Relaxed structures from a DFT study of gaseous RhCl(PF3)2; name: chlorobis(trifluorophosphine)rhodium

They can include metastable forms and fragments. An ion may have rearranged or come apart. Learned potentials proposed many of the starting structures.

The cation of RhCl(PF3)2 (1 Cl, 6 F, 2 P and 1 Rh atoms, charge +1, doublet), relaxed in ωB97X-D3(BJ):
10
pbc="F F F"
Rh -0.431 -1.066 -0.633
Cl -1.787 -0.939 -2.419
F 0.378 -0.463 2.457
P 0.961 -1.065 1.173
F 1.469 -2.431 1.648
F 2.261 -0.27 1.004
F 0.072 1.865 0.281
P -0.679 1.073 -0.798
F -2.095 1.594 -0.637
F -0.148 1.701 -2.074

The anion of RhCl(PF3)2 (1 Cl, 6 F, 2 P and 1 Rh atoms, charge -1, doublet), relaxed in ωB97X-D3(BJ):
10
pbc="F F F"
Rh -0.094 -1.083 0.703
Cl -0.373 -3.012 2.022
F 2.892 -0.894 -0.695
P 1.407 -0.316 -0.567
F 1.873 1.2 -0.419
F 1.159 -0.227 -2.136
F -2.921 0.617 0.739
P -1.363 0.574 0.384
F -1.551 1.163 -1.083
F -1.029 1.979 1.052
